Relaxed point defects in RbAlTe2 (I4/mcm)

Each is one defect in a periodic cell, named by the atoms that it adds and removes. Nearby atoms may have rearranged, and its site needn't be the most stable one. Unless it was free, the lattice is the bulk crystal's, which may come from another functional.

One Te vacancy (Al12Rb12Te23, charge +2), relaxed in r2SCAN:
47
Lattice="4.4564 4.4564 10.5386 -4.4564 -4.4564 10.5386 8.9129 -8.9129 0" pbc="T T T"
Rb 4.343 -4.385 1.749
Rb 0.071 -0.115 1.746
Te 5.932 -7.435 3.446
Te 3.078 -1.377 3.498
Al 0.016 -4.441 5.267
Rb 4.442 -4.399 5.264
Rb 0.056 -0.021 5.266
Te 5.886 -10.349 6.936
Te 3.031 -7.472 6.937
Te 1.424 -3.041 7.02
Te 5.879 -1.396 7.012
Te 3.065 1.429 7.011
Te 7.546 -5.82 7.072
Al 3.968 -9.399 8.29
Al 0.026 -4.431 8.789
Al 8.954 -4.417 8.826
Rb 4.441 -4.343 8.764
Rb 0.106 -0.016 8.759
Al 4.47 0.015 8.765
Te 3.038 -10.327 10.533
Te 1.445 -5.852 10.536
Te 10.34 -5.874 10.534
Te -1.392 -3.007 10.536
Te 7.505 -3.024 10.535
Te 3.079 -1.385 10.536
Te 5.864 1.408 10.534
Al 8.955 -4.416 12.242
Al 0.026 -4.431 12.282
Rb 4.442 -4.343 12.306
Rb 0.106 -0.016 12.31
Al 4.47 0.016 12.305
Al 3.966 -9.4 12.777
Te 7.54 -5.819 13.991
Te 5.879 -10.358 14.134
Te 3.021 -7.478 14.131
Te 1.424 -3.042 14.052
Te 5.876 -1.398 14.058
Te 3.066 1.429 14.061
Al 8.958 -4.411 15.692
Al 0.015 -4.442 15.805
Rb 4.439 -4.398 15.806
Rb 0.053 -0.024 15.804
Al 4.503 -8.864 15.911
Te 5.934 -7.44 17.624
Te 3.079 -1.377 17.572
Rb 4.341 -4.385 19.321
Rb 0.069 -0.117 19.324

One Te vacancy (Al12Rb12Te23, charge +1, atomic moments summing to 0.4 μB), loosely relaxed in r2SCAN:
47
Lattice="4.4564 4.4564 10.5386 -4.4564 -4.4564 10.5386 8.9129 -8.9129 0" pbc="T T T"
Rb 4.401 -4.36 1.747
Rb 0.092 -0.062 1.746
Te 6.003 -7.368 3.483
Te 3.086 -1.368 3.507
Al 4.512 -8.855 5.167
Al 0.025 -4.435 5.25
Rb 4.446 -4.415 5.284
Rb 0.037 -0.016 5.287
Te 5.862 -10.358 6.89
Te 3.02 -7.501 6.896
Te 1.426 -3.035 7.018
Te 5.886 -1.386 7.031
Te 3.078 1.433 7.031
Te 7.588 -5.77 7.153
Al 3.623 -9.745 8.07
Al 0.031 -4.427 8.788
Rb 4.461 -4.385 8.767
Al 9.029 -4.335 8.837
Rb 0.066 0.002 8.764
Al 4.488 0.029 8.778
Te 3.017 -10.356 10.535
Te 1.455 -5.839 10.535
Te 10.386 -5.829 10.535
Te -1.377 -2.999 10.536
Te 7.543 -2.968 10.534
Te 3.08 -1.376 10.535
Te 5.885 1.434 10.536
Al 9.028 -4.335 12.231
Al 0.032 -4.426 12.283
Rb 4.46 -4.385 12.302
Rb 0.066 0.001 12.305
Al 4.488 0.028 12.292
Al 3.623 -9.743 12.999
Te 7.589 -5.771 13.918
Te 5.887 -1.388 14.037
Te 3.079 1.434 14.038
Te 1.427 -3.035 14.052
Te 5.863 -10.357 14.178
Te 3.024 -7.497 14.176
Al 0.023 -4.436 15.818
Rb 4.447 -4.416 15.784
Rb 0.036 -0.016 15.782
Al 4.513 -8.856 15.903
Te 6.003 -7.368 17.584
Te 3.087 -1.367 17.56
Rb 4.402 -4.359 19.322
Rb 0.093 -0.062 19.323

One Al vacancy (Al11Rb12Te24, charge -3), relaxed in r2SCAN:
47
Lattice="4.4564 4.4564 10.5386 -4.4564 -4.4564 10.5386 8.9129 -8.9129 0" pbc="T T T"
Rb 8.902 -8.546 1.749
Rb 4.837 -4.468 1.749
Te 5.86 -7.517 3.533
Te 3.056 -1.397 3.496
Al 4.458 -8.911 5.304
Rb 8.915 -8.888 5.273
Rb 4.483 -4.451 5.266
Al 4.457 0 5.284
Te 5.869 -10.33 6.993
Te 3.046 -7.494 6.996
Te 7.531 -5.83 6.98
Te 1.405 -3.056 7.008
Te 5.841 -1.392 7.085
Te 3.072 1.392 7.084
Al 8.913 -4.456 8.748
Rb 8.888 -8.848 8.768
Al 0 -4.456 8.762
Rb 4.524 -4.472 8.77
Al 4.458 -8.913 8.883
Al 4.457 0.001 8.852
Te 2.954 -10.417 10.296
Te 5.962 -7.408 10.296
Te 1.403 -5.858 10.501
Te -1.399 -3.05 10.5
Te 10.315 -5.865 10.565
Te 7.51 -3.044 10.562
Te 3.031 -1.416 10.6
Te 5.883 1.418 10.6
Rb 8.533 -8.902 12.289
Rb 4.466 -4.823 12.287
Al -0.001 -4.456 12.276
Al 8.912 -4.455 12.305
Al 4.457 0 12.311
Te 1.4 -3.058 14.032
Te 5.867 -1.422 14.041
Te 3.047 1.423 14.041
Te 7.516 -5.855 14.074
Te 5.996 -10.461 14.276
Te 2.918 -7.365 14.273
Al 4.456 -8.913 15.647
Rb 8.887 -8.916 15.806
Rb 4.455 -4.478 15.811
Al 4.457 0.001 15.776
Te 5.84 -7.54 17.517
Te 3.053 -1.4 17.545
Rb 8.846 -8.896 19.309
Rb 4.483 -4.52 19.307

One Al vacancy (Al11Rb12Te24, charge -2, atomic moments summing to 0.5 μB), relaxed in r2SCAN:
47
Lattice="4.4564 4.4564 10.5386 -4.4564 -4.4564 10.5386 8.9129 -8.9129 0" pbc="T T T"
Rb 8.917 -8.593 1.756
Rb 4.76 -4.45 1.76
Te 5.868 -7.51 3.526
Te 3.052 -1.395 3.479
Al 4.456 -8.911 5.271
Rb 8.902 -8.906 5.276
Rb 4.453 -4.465 5.276
Te 5.87 -10.35 6.954
Te 3.042 -7.475 6.957
Te 1.405 -3.055 6.998
Te 5.846 -1.394 7.042
Te 3.067 1.394 7.042
Te 7.517 -5.865 7.069
Al 4.457 -8.913 8.747
Rb 8.935 -8.886 8.769
Al 0.001 -4.455 8.753
Al 8.914 -4.457 8.806
Rb 4.49 -4.439 8.776
Al 4.457 0.001 8.822
Te 3.016 -10.334 10.318
Te 5.899 -7.491 10.317
Te 1.405 -5.862 10.494
Te -1.404 -3.051 10.493
Te 10.325 -5.87 10.585
Te 7.503 -3.041 10.582
Te 3.035 -1.414 10.573
Te 5.879 1.416 10.573
Rb 8.61 -8.917 12.299
Rb 4.451 -4.775 12.294
Al 0 -4.456 12.261
Al 8.913 -4.456 12.317
Al 4.457 0.001 12.293
Te 1.407 -3.06 14.017
Te 5.866 -1.418 14.027
Te 3.047 1.419 14.026
Te 7.507 -5.862 14.066
Te 5.96 -10.385 14.301
Te 2.953 -7.44 14.301
Al 4.457 -8.912 15.79
Rb 8.917 -8.902 15.815
Al 0.001 -4.456 15.793
Rb 4.467 -4.461 15.815
Al 4.457 0.001 15.766
Te 3.053 -1.399 17.537
Te 5.855 -7.505 17.608
Rb 8.881 -8.929 19.314
Rb 4.436 -4.482 19.308

One interstitial Te atom (Al12Rb12Te25, charge -2), loosely relaxed in r2SCAN:
49
Lattice="4.4564 4.4564 10.5386 -4.4564 -4.4564 10.5386 8.9129 -8.9129 0" pbc="T T T"
Rb 4.382 -4.786 1.746
Rb -0.086 -0.22 1.763
Te 2.985 -1.434 3.509
Te 5.941 -7.61 3.644
Rb 4.627 -4.487 5.214
Rb 8.859 -8.903 5.278
Al 8.928 -4.516 5.251
Al 4.396 -0.057 5.272
Te 3.133 -7.37 6.882
Te 1.33 -3.084 6.994
Te 5.802 -1.484 7.001
Te 2.991 1.312 7.032
Te 7.633 -5.855 7.092
Te 5.771 -10.359 7.152
Al 4.703 -8.503 8.722
Rb -0.015 -0.173 8.719
Rb 4.383 -4.563 8.774
Al -0.206 -4.337 8.777
Al 4.401 -0.102 8.782
Al 9.213 -4.433 9.001
Te 2.933 -8.661 10.513
Te 6.329 -7.39 10.536
Te 10.269 -6.433 10.528
Te 1.168 -5.642 10.546
Te 7.239 -3.327 10.535
Te -1.691 -2.98 10.537
Te 10.852 -2.899 10.545
Te 3.026 -1.533 10.537
Te 5.862 1.25 10.539
Al 9.216 -4.435 12.075
Al 4.687 -8.515 12.328
Rb 4.388 -4.557 12.303
Al -0.209 -4.33 12.305
Al 4.401 -0.104 12.294
Rb -0.014 -0.167 12.354
Te 5.768 -10.355 13.914
Te 7.637 -5.857 13.975
Te 2.995 1.311 14.048
Te 1.325 -3.074 14.087
Te 5.806 -1.481 14.073
Te 3.131 -7.373 14.174
Rb 8.853 -8.906 15.797
Al 8.932 -4.517 15.817
Al 4.397 -0.063 15.808
Rb 4.623 -4.492 15.861
Te 5.936 -7.608 17.434
Te 2.988 -1.442 17.574
Rb 4.368 -4.801 19.331
Rb -0.087 -0.208 19.313

One interstitial Te atom (Al12Rb12Te25, charge -1, atomic moments summing to 0.6 μB), loosely relaxed in r2SCAN:
49
Lattice="4.4564 4.4564 10.5386 -4.4564 -4.4564 10.5386 8.9129 -8.9129 0" pbc="T T T"
Rb 4.342 -4.663 1.772
Rb 0.069 -0.261 1.825
Te 3.05 -1.454 3.511
Te 5.886 -7.578 3.629
Rb 4.556 -4.483 5.24
Al 8.881 -4.467 5.232
Rb 8.848 -8.9 5.278
Al 4.428 -0.047 5.272
Te 3.062 -7.36 6.947
Te 1.361 -3.07 6.995
Te 5.824 -1.463 7.014
Te 3 1.33 7.018
Te 5.765 -10.326 7.136
Te 7.573 -5.835 7.06
Al 4.62 -8.554 8.713
Rb -0.058 -0.147 8.733
Rb 4.417 -4.477 8.766
Al -0.078 -4.416 8.779
Al 4.392 -0.091 8.774
Al 9.11 -4.429 8.9
Te 2.904 -9.13 10.536
Te 6.141 -7.335 10.535
Te 10.182 -6.331 10.535
Te 1.312 -5.767 10.537
Te 7.322 -3.228 10.537
Te 11.046 -3.119 10.534
Te -1.544 -3.047 10.537
Te 2.995 -1.489 10.538
Te 5.841 1.265 10.537
Al 9.112 -4.429 12.17
Rb 4.418 -4.476 12.307
Al -0.078 -4.416 12.295
Rb -0.057 -0.146 12.34
Al 4.393 -0.091 12.302
Al 4.62 -8.553 12.358
Te 5.762 -10.326 13.936
Te 7.574 -5.832 14.012
Te 3.064 -7.359 14.126
Te 1.361 -3.071 14.079
Te 5.826 -1.464 14.06
Te 3 1.331 14.057
Rb 8.847 -8.901 15.795
Rb 4.556 -4.484 15.832
Al 8.882 -4.467 15.842
Al 4.429 -0.046 15.801
Te 5.885 -7.575 17.444
Te 3.052 -1.453 17.561
Rb 0.069 -0.259 19.248
Rb 4.341 -4.664 19.301

One interstitial Rb atom (Al12Rb13Te24, charge +1), loosely relaxed in r2SCAN:
49
Lattice="4.4564 4.4564 10.5386 -4.4564 -4.4564 10.5386 8.9129 -8.9129 0" pbc="T T T"
Rb 4.319 -4.377 1.808
Rb 0.221 -0.418 1.882
Te 5.884 -7.698 3.394
Te 3.075 -1.41 3.559
Rb 4.525 -4.412 5.219
Rb 8.842 -8.97 5.278
Al 8.916 -4.499 5.28
Al 4.463 -0.009 5.303
Te 3.127 -7.343 6.857
Te 7.445 -5.975 6.926
Te 1.369 -3.039 6.984
Te 5.863 -1.441 7.031
Te 2.971 1.319 7.032
Te 5.735 -10.335 7.132
Al 4.612 -8.519 8.697
Al 8.824 -4.74 8.762
Al -0.102 -4.356 8.76
Rb 4.434 -4.417 8.767
Rb -0.059 -0.165 8.759
Al 4.363 -0.126 8.765
Te 2.873 -9 10.537
Te 6.148 -7.303 10.537
Te 10.192 -6.245 10.536
Te 1.302 -5.652 10.536
Te 7.599 -3.172 10.536
Rb 11.373 -3.145 10.535
Te -1.627 -3.034 10.536
Te 2.976 -1.515 10.536
Te 5.798 1.229 10.536
Al 8.825 -4.739 12.311
Al -0.102 -4.357 12.313
Rb 4.433 -4.417 12.306
Rb -0.058 -0.166 12.315
Al 4.363 -0.126 12.308
Al 4.614 -8.521 12.376
Te 5.736 -10.337 13.942
Te 5.863 -1.441 14.041
Te 2.971 1.319 14.042
Te 7.443 -5.973 14.146
Te 1.367 -3.039 14.089
Te 3.129 -7.343 14.215
Rb 8.843 -8.97 15.795
Al 8.916 -4.499 15.792
Al 4.464 -0.009 15.77
Rb 4.525 -4.413 15.853
Te 3.075 -1.409 17.514
Te 5.881 -7.697 17.679
Rb 0.219 -0.421 19.192
Rb 4.319 -4.377 19.265

One interstitial Al atom (Al13Rb12Te24, charge +3), loosely relaxed in r2SCAN:
49
Lattice="4.4564 4.4564 10.5386 -4.4564 -4.4564 10.5386 8.9129 -8.9129 0" pbc="T T T"
Rb 4.46 -4.298 1.788
Rb 0.21 -0.042 1.789
Te 5.905 -7.524 3.484
Te 3.109 -1.395 3.53
Al 0.056 -4.454 5.205
Al 8.812 -4.614 5.341
Rb 4.372 -4.422 5.257
Rb 0.088 -0.134 5.261
Te 5.901 -10.366 6.976
Te 3.071 -7.522 6.978
Te 7.333 -6.09 6.979
Te 1.444 -3.074 6.992
Te 3.076 1.411 7.046
Te 5.905 -1.435 7.05
Al 4.552 -8.879 8.622
Al 8.667 -4.769 8.66
Al 0.049 -4.459 8.765
Rb 4.348 -4.418 8.768
Rb 0.088 -0.158 8.764
Al 4.488 -0.012 8.781
Al 10.33 -3.101 9.962
Te 1.447 -5.873 10.537
Te 10.418 -5.738 10.529
Te -1.353 -3.053 10.54
Te 7.702 -3.006 10.527
Te 3.088 -1.418 10.533
Te 5.896 1.38 10.543
Te 3.181 -10.231 10.558
Te 5.836 -7.589 10.574
Al 0.052 -4.458 12.303
Rb 4.384 -4.436 12.313
Rb 0.075 -0.126 12.317
Al 4.486 -0.017 12.285
Al 8.899 -4.53 12.47
Al 4.605 -8.824 12.565
Te 5.914 -1.434 14.001
Te 3.078 1.411 14.006
Te 7.476 -5.942 14.073
Te 1.437 -3.065 14.078
Te 5.92 -10.352 14.213
Te 3.081 -7.502 14.212
Al 0.043 -4.464 15.839
Al 8.937 -4.49 15.784
Rb 4.463 -4.394 15.815
Rb 0.125 -0.052 15.811
Te 3.12 -1.385 17.51
Te 5.851 -7.585 17.777
Rb 4.385 -4.219 19.283
Rb 0.297 -0.115 19.281

One interstitial Al atom (Al13Rb12Te24, charge +2, atomic moments summing to 0.5 μB), relaxed in r2SCAN:
49
Lattice="4.4564 4.4564 10.5386 -4.4564 -4.4564 10.5386 8.9129 -8.9129 0" pbc="T T T"
Rb 4.487 -4.343 1.786
Rb 0.172 -0.025 1.785
Te 5.882 -7.55 3.494
Te 3.11 -1.396 3.526
Al 0.047 -4.46 5.229
Al 8.835 -4.588 5.26
Rb 4.395 -4.431 5.255
Rb 0.078 -0.112 5.258
Te 7.328 -6.086 6.881
Te 5.892 -10.362 7.027
Te 3.067 -7.526 7.018
Te 1.444 -3.072 7.001
Te 5.901 -1.436 7.048
Te 3.078 1.399 7.047
Al 8.639 -4.787 8.639
Al 4.559 -8.86 8.707
Al 0.051 -4.46 8.774
Rb 4.389 -4.436 8.768
Rb 0.071 -0.118 8.766
Al 4.489 -0.018 8.785
Al 10.355 -3.073 9.922
Te 5.936 -7.484 10.54
Te 1.449 -5.872 10.541
Te 10.365 -5.799 10.545
Te -1.353 -3.057 10.543
Te 7.635 -3.051 10.544
Te 3.091 -1.423 10.541
Te 5.896 1.377 10.548
Te 3.242 -10.179 10.677
Al 0.057 -4.456 12.305
Rb 4.417 -4.435 12.314
Rb 0.076 -0.095 12.317
Al 4.489 -0.021 12.296
Al 8.879 -4.546 12.445
Al 4.665 -8.756 12.497
Te 5.9 -1.439 14.027
Te 3.078 1.401 14.024
Te 5.94 -10.346 14.124
Te 3.081 -7.476 14.126
Te 7.481 -5.943 14.111
Te 1.445 -3.064 14.08
Al 0.044 -4.465 15.837
Al 8.936 -4.493 15.82
Rb 4.473 -4.44 15.829
Rb 0.071 -0.039 15.827
Te 3.114 -1.395 17.533
Te 5.78 -7.649 17.705
Rb 4.417 -4.28 19.302
Rb 0.232 -0.095 19.303

Te in place of one Rb atom (Al12Rb11Te25, charge +1), loosely relaxed in r2SCAN:
48
Lattice="4.4564 4.4564 10.5386 -4.4564 -4.4564 10.5386 8.9129 -8.9129 0" pbc="T T T"
Rb 4.453 -4.464 1.661
Te 0.037 0.034 2.775
Te 6.055 -7.687 3.349
Te 2.846 -1.209 3.324
Al 8.766 -4.569 5.225
Rb 4.46 -4.476 5.176
Al 0.145 -4.365 5.215
Al 4.322 0.105 5.24
Rb -0.034 -0.045 5.951
Te 3.136 -7.491 6.866
Te 5.769 -1.418 6.855
Te 7.383 -5.901 7.019
Te 1.546 -3.041 7.008
Te 5.837 -10.415 7.091
Te 3.041 1.483 7.079
Al 4.421 -8.882 8.724
Al 8.884 -4.528 8.73
Al 0.037 -4.394 8.723
Al 4.478 -0.035 8.717
Rb 4.46 -4.46 8.756
Rb 8.921 -8.903 9.088
Te 2.913 -10.261 10.391
Te -1.359 -2.948 10.448
Te 5.999 1.327 10.388
Te 5.811 -7.518 10.532
Te 10.293 -5.953 10.46
Te 1.385 -5.847 10.492
Te 7.53 -3.074 10.491
Te 3.099 -1.402 10.532
Al 4.299 -8.933 12.154
Al 8.922 -4.56 12.179
Al 0.003 -4.343 12.166
Al 4.607 0.016 12.164
Rb 4.457 -4.461 12.254
Rb 0.021 0.006 12.452
Te 5.655 -10.51 13.867
Te 3.276 1.597 13.884
Te 3.019 -7.529 13.998
Te 7.551 -5.869 14.029
Te 1.361 -3.045 14.031
Te 5.909 -1.394 13.99
Rb 4.455 -4.46 15.727
Al 9.036 -4.561 15.785
Rb 0.002 -0.009 16.015
Te 5.797 -7.632 17.446
Te 3.117 -1.296 17.45
Rb 4.452 -4.463 19.16
Rb 0.009 -0.002 19.895

Te in place of one Rb atom (Al12Rb11Te25, charge +3), relaxed in r2SCAN:
48
Lattice="4.4564 4.4564 10.5386 -4.4564 -4.4564 10.5386 8.9129 -8.9129 0" pbc="T T T"
Rb 4.343 -4.57 1.748
Te 2.841 -1.071 3.295
Te 5.808 -7.554 3.533
Rb 8.74 -8.98 5.147
Rb 4.269 -4.626 5.305
Al 8.533 -4.37 5.419
Te 5.676 -1.471 6.85
Te 2.993 1.465 6.978
Te 5.918 -10.389 7.071
Te 7.343 -5.944 7.053
Te 1.267 -3.119 7.086
Te 3.013 -7.681 7.162
Al 0.068 -4.829 8.62
Rb 8.983 -8.803 8.7
Al 4.386 -0.036 8.714
Al 4.604 -8.967 8.813
Al 8.875 -4.579 8.798
Rb 4.403 -4.435 8.792
Te 5.919 -7.44 10.539
Te 1.422 -5.982 10.54
Te 10.345 -5.89 10.532
Te 7.501 -3.116 10.514
Te -1.233 -2.968 10.507
Te 3.008 -1.43 10.507
Te 5.837 1.309 10.487
Te 3.348 -10.497 10.733
Te 5.482 -12.298 12.313
Al 4.473 -8.66 12.306
Al 8.923 -4.519 12.285
Al 0.229 -4.422 12.266
Rb 4.533 -4.382 12.286
Al 4.416 -0.015 12.28
Rb 0.143 0.129 12.292
Te 2.914 -7.474 14.034
Te 1.468 -2.996 14.035
Te 3.048 1.423 14.03
Te 5.942 -10.123 14.082
Te 7.502 -5.91 14.065
Te 5.807 -1.437 14.065
Rb 4.495 -4.511 15.782
Al -0.061 -4.306 15.761
Al 4.338 -0.052 15.774
Al 8.905 -4.536 15.854
Rb 0.123 0.068 15.881
Te 5.81 -7.648 17.485
Te 2.968 -1.578 17.519
Rb 4.316 -4.664 19.263
Rb -0.037 -0.183 19.462

Te in place of one Rb atom (Al12Rb11Te25, charge -1), relaxed in r2SCAN:
48
Lattice="4.4564 4.4564 10.5386 -4.4564 -4.4564 10.5386 8.9129 -8.9129 0" pbc="T T T"
Rb 4.437 -4.404 1.707
Te 8.093 -8.741 2.193
Te 5.85 -7.548 3.197
Te 3.097 -1.393 3.528
Rb 4.488 -4.331 5.214
Rb 0.248 -0.035 5.324
Al 4.497 -0.022 5.302
Te 3.148 -7.453 6.822
Te 7.446 -5.85 6.815
Te 5.89 -10.315 6.984
Te 1.425 -3.152 7.041
Te 5.906 -1.426 7.066
Te 3.126 1.39 7.098
Al 8.75 -4.477 8.644
Al 4.476 -8.805 8.685
Rb 4.417 -4.493 8.739
Rb -0.022 -0.088 8.749
Al 0.017 -4.468 8.852
Al 4.516 -0.023 8.852
Te 10.057 -5.984 10.331
Te 3.019 -10.109 10.415
Te 7.384 -3.019 10.418
Te 5.908 -7.451 10.462
Te 1.45 -5.869 10.576
Te -1.361 -3.037 10.585
Te 3.071 -1.43 10.569
Te 5.851 1.388 10.635
Al 8.751 -4.551 12.068
Al 4.493 -8.864 12.224
Al 0.032 -4.446 12.326
Rb 4.461 -4.433 12.273
Rb 0.056 0 12.326
Al 4.466 -0.05 12.375
Te 5.947 -10.161 14.014
Te 3.054 -7.434 13.961
Te 7.51 -5.879 13.996
Te 1.434 -3.052 14.094
Te 5.946 -1.492 14.07
Te 3.029 1.173 14.2
Al 4.477 -8.831 15.713
Al 8.996 -4.529 15.71
Rb 4.459 -4.484 15.8
Al 4.471 -0.18 15.878
Rb 0.001 -0.044 16
Te 5.811 -7.487 17.562
Te 3.056 -1.478 17.698
Rb 4.489 -4.42 19.304
Rb 8.821 -8.873 19.791

Te in place of one Rb atom (Al12Rb11Te25, charge -3), loosely relaxed in r2SCAN:
48
Lattice="4.4564 4.4564 10.5386 -4.4564 -4.4564 10.5386 8.9129 -8.9129 0" pbc="T T T"
Te 8.832 -8.968 1.766
Rb 4.449 -4.47 1.755
Te 5.798 -7.448 3.508
Te 3.083 -1.448 3.508
Rb 8.916 -8.893 5.075
Al 4.35 -8.757 5.239
Rb 4.42 -4.451 5.212
Al 4.531 -0.132 5.24
Te 7.455 -5.842 6.91
Te 1.389 -3.107 6.948
Te 5.729 -10.193 7.018
Te 2.923 -7.381 7.031
Te 5.944 -1.534 7.019
Te 3.165 1.299 7.023
Rb 8.901 -8.907 8.636
Al 4.314 -8.808 8.795
Rb 4.434 -4.45 8.762
Al 8.792 -4.517 8.78
Al 0.063 -4.437 8.808
Al 4.58 -0.095 8.796
Te 2.996 -10.257 10.524
Te 5.835 -7.479 10.528
Te 10.209 -5.91 10.471
Te -1.301 -2.988 10.506
Te 3.069 -1.422 10.532
Te 5.933 1.312 10.528
Te 1.433 -5.879 10.572
Te 7.452 -3.042 10.55
Al 4.453 -8.944 12.283
Rb 8.931 -8.885 12.297
Al -0.036 -4.456 12.298
Rb 4.452 -4.455 12.284
Al 8.95 -4.448 12.276
Al 4.458 0.036 12.302
Te 3.053 -7.46 14.015
Te 7.487 -5.832 14.046
Te 5.846 -1.467 14.024
Te 5.921 -10.212 14.073
Te 1.419 -3.068 14.058
Te 3.018 1.329 14.097
Al 4.488 -8.842 15.774
Rb 4.448 -4.473 15.822
Al 4.371 -0.121 15.793
Rb 8.921 -8.896 15.946
Te 5.822 -7.514 17.634
Te 3.057 -1.459 17.677
Rb 4.461 -4.489 19.354
Rb 0.012 0.005 19.553

Te in place of one Rb atom (Al12Rb11Te25, charge +2, atomic moments summing to 0.6 μB), loosely relaxed in r2SCAN:
48
Lattice="4.4564 4.4564 10.5386 -4.4564 -4.4564 10.5386 8.9129 -8.9129 0" pbc="T T T"
Rb 4.364 -4.549 1.733
Te 9.687 -7.958 2.057
Te 2.758 -0.979 3.267
Te 5.775 -7.569 3.56
Rb 8.641 -9.057 5.264
Rb 4.328 -4.64 5.286
Al 8.643 -4.439 5.411
Te 5.685 -1.439 6.839
Te 1.393 -3.116 6.958
Te 3.001 1.495 7
Te 5.857 -10.419 7.094
Te 3.008 -7.656 7.149
Te 7.386 -5.957 7.071
Al 0.078 -4.623 8.65
Al 4.407 -0.011 8.709
Rb 0.088 0.079 8.737
Al 4.519 -9.004 8.841
Al 8.893 -4.563 8.816
Rb 4.427 -4.427 8.778
Te -1.176 -2.958 10.366
Te 5.884 -7.484 10.54
Te 1.424 -5.955 10.523
Te 10.363 -5.886 10.548
Te 7.507 -3.114 10.538
Te 3.035 -1.425 10.483
Te 5.861 1.333 10.469
Te 3.21 -10.491 10.743
Al 0.148 -4.356 12.163
Al 4.444 -0.015 12.241
Al 4.419 -8.723 12.277
Al 8.914 -4.54 12.301
Rb 4.493 -4.427 12.279
Rb 0.142 0.068 12.278
Te 5.944 -10.164 14.038
Te 1.45 -3.037 14.01
Te 5.856 -1.442 13.995
Te 3.07 1.399 13.998
Te 2.964 -7.498 14.073
Te 7.497 -5.948 14.073
Al 4.414 -0.059 15.733
Rb 4.497 -4.467 15.785
Al -0.085 -4.286 15.759
Al 8.874 -4.553 15.872
Rb 0.15 0.024 15.869
Te 5.83 -7.636 17.52
Te 3.047 -1.502 17.52
Rb 4.343 -4.604 19.275
Rb 0.037 -0.119 19.54

Te in place of one Rb atom (Al12Rb11Te25, charge -2, atomic moments summing to 0.5 μB), loosely relaxed in r2SCAN:
48
Lattice="4.4564 4.4564 10.5386 -4.4564 -4.4564 10.5386 8.9129 -8.9129 0" pbc="T T T"
Te 8.872 -8.944 1.766
Rb 4.445 -4.461 1.755
Te 5.756 -7.446 3.488
Te 3.125 -1.448 3.496
Rb 8.915 -8.897 5.109
Rb 4.433 -4.453 5.226
Al 4.5 -0.074 5.256
Te 7.452 -5.834 6.927
Te 5.785 -10.251 7.014
Te 2.976 -7.442 7.023
Te 1.415 -3.092 6.954
Te 5.909 -1.476 7.028
Te 3.119 1.349 7.028
Rb 8.902 -8.913 8.672
Al 4.377 -8.861 8.786
Rb 4.433 -4.46 8.761
Al 8.792 -4.488 8.768
Al 0.073 -4.439 8.792
Al 4.522 -0.052 8.795
Te 2.994 -10.237 10.542
Te 5.839 -7.49 10.521
Te 10.159 -5.923 10.46
Te -1.278 -2.984 10.49
Te 7.438 -3.035 10.541
Te 3.063 -1.426 10.53
Te 1.441 -5.884 10.555
Te 5.915 1.311 10.552
Al 4.453 -8.908 12.3
Rb 8.92 -8.898 12.296
Rb 4.446 -4.458 12.285
Al 8.902 -4.459 12.262
Al -0.005 -4.447 12.28
Al 4.451 -0.011 12.314
Te 3.033 -7.456 14.026
Te 5.86 -1.476 14.04
Te 5.908 -10.199 14.08
Te 7.48 -5.841 14.05
Te 1.42 -3.067 14.063
Te 3.004 1.28 14.102
Al 4.47 -8.836 15.785
Rb 4.446 -4.471 15.824
Al 8.849 -4.376 15.785
Al 4.415 -0.105 15.805
Rb 8.911 -8.907 15.927
Te 5.821 -7.5 17.625
Te 3.064 -1.441 17.648
Rb 4.456 -4.473 19.35
Rb 0.005 0.002 19.5

Te in place of one Al atom (Al11Rb12Te25, charge +3), loosely relaxed in r2SCAN:
48
Lattice="4.4564 4.4564 10.5386 -4.4564 -4.4564 10.5386 8.9129 -8.9129 0" pbc="T T T"
Rb 8.913 -8.872 1.786
Rb 4.497 -4.443 1.756
Te 3.042 -1.429 3.445
Te 5.865 -7.454 3.486
Rb 4.418 -4.441 5.248
Rb -0.164 -0.185 5.277
Al 9.033 -4.591 5.595
Te 2.836 1.607 6.572
Te 5.834 -10.302 6.937
Te 2.958 -7.416 6.855
Te 1.364 -3.034 7.003
Te 5.776 -1.332 6.958
Te 7.413 -5.839 7.286
Al 4.392 -8.818 8.455
Rb 4.273 -4.369 8.738
Al -0.043 -4.424 8.758
Rb 0.164 -0.022 8.763
Al 8.86 -4.392 8.972
Al 4.904 -0.445 9.212
Te 5.881 -7.396 10.194
Te 3.011 -10.271 10.257
Te 1.373 -5.845 10.51
Te -1.456 -2.993 10.53
Te 10.296 -5.825 10.626
Te 7.417 -2.953 10.607
Te 3.042 -1.444 10.629
Te 5.912 1.413 10.625
Te 4.744 -9.12 12.11
Al -0.028 -4.432 12.249
Rb 8.894 -8.896 12.318
Rb 4.428 -4.492 12.289
Al 8.862 -4.4 12.328
Al 4.467 -0.006 12.391
Te 7.443 -5.858 14.013
Te 1.421 -3.045 13.984
Te 3.038 1.419 14.032
Te 3.301 -7.758 14.122
Te 5.859 -1.439 14.068
Te 6.18 -10.658 14.821
Al -0.057 -4.408 15.655
Al 8.877 -4.428 15.715
Rb 4.431 -4.43 15.786
Al 4.44 -0.005 15.794
Rb 0.167 0.16 15.815
Te 3.019 -1.384 17.55
Te 5.85 -7.448 17.788
Rb 4.377 -4.292 19.276
Rb 0.017 -0.152 19.312
